Relaxed structures from a DFT study of the gas-phase reaction Al(CH3CH(CH3)O)(CH3)2 + cyclo[CH2SiH2CH2SiH2] → Al(CH2SiH2CH2SiH2OCH(CH3)2)(CH3)2; second reactant: a molecular model of a carbosilane ring of two Si, surface modeled: a low-k organosilicate

They can include metastable forms and fragments. Learned potentials proposed many of the starting structures.

A free molecule (1 Al, 7 C, 21 H, 1 O and 2 Si atoms, singlet), relaxed in ωB97X-D3(BJ):
32
pbc="F F F"
Al -1.079 0.017 -1.186
C -2.479 0.646 0.084
H -3.135 1.305 -0.512
H -3.109 -0.172 0.474
Si -1.75 1.604 1.476
H -0.739 2.582 0.973
H -2.717 2.386 2.302
C -0.831 0.413 2.625
H -1.538 0.003 3.367
H -0.033 0.937 3.172
Si -0.175 -0.992 1.634
H 0.982 -1.684 2.253
H -1.23 -1.982 1.323
O 0.35 -0.429 0.118
C 1.749 -0.22 -0.249
H 1.695 0.291 -1.219
C 2.407 0.706 0.761
H 2.482 0.234 1.754
H 3.427 0.954 0.43
H 1.835 1.642 0.852
C 2.444 -1.56 -0.426
H 3.456 -1.399 -0.829
H 2.539 -2.097 0.53
H 1.885 -2.19 -1.133
C -1.362 -1.712 -2.083
H -2.174 -1.652 -2.83
H -1.638 -2.516 -1.378
H -0.461 -2.05 -2.627
C -0.3 1.493 -2.241
H -1.109 1.988 -2.811
H 0.448 1.175 -2.987
H 0.161 2.28 -1.618
